Relaxed structures: BiTeBr on SnS2

In the stack, the two sheets are strained by up to about 3% to share a cell.

The stack (Bi3Br3S8Sn4Te3), relaxed in r2SCAN+rVV10:
21
Lattice="7.363 0 0 -3.6815 6.3765 0 0 0 23.9116" pbc="T T F"
S 0.003 2.127 7.008
S 3.68 2.126 7.008
S -1.841 5.311 7.008
S 1.84 5.315 7.008
Sn 0 -0.001 8.466
Sn -1.84 3.189 8.467
Sn 1.84 3.189 8.469
Sn 0 6.376 8.467
S 1.843 1.054 9.924
S 5.526 1.072 9.918
S 0.002 4.252 9.933
S 3.675 4.251 9.929
Br 5.214 0.158 13.326
Br 1.534 2.306 13.318
Br -2.138 4.422 13.313
Bi 0.31 0.17 15.162
Bi 3.991 2.296 15.162
Bi 0.31 4.421 15.155
Te 2.764 0.171 16.924
Te -0.918 2.293 16.923
Te 2.766 4.422 16.923
